Relaxed crystal structures

Co25Ru4 (I-43m), relaxed in r2SCAN:
{"group": "I-43m", "cell": {"a": 8.689}, "sites": [["Co", "2a", 0, 0, 0], ["Co", "24g", 0.0914, 0.0914, 0.2828], ["Co", "24g", 0.1419, 0.1419, 0.537], ["Ru", "8c", 0.3194, 0.3194, 0.3194]]}
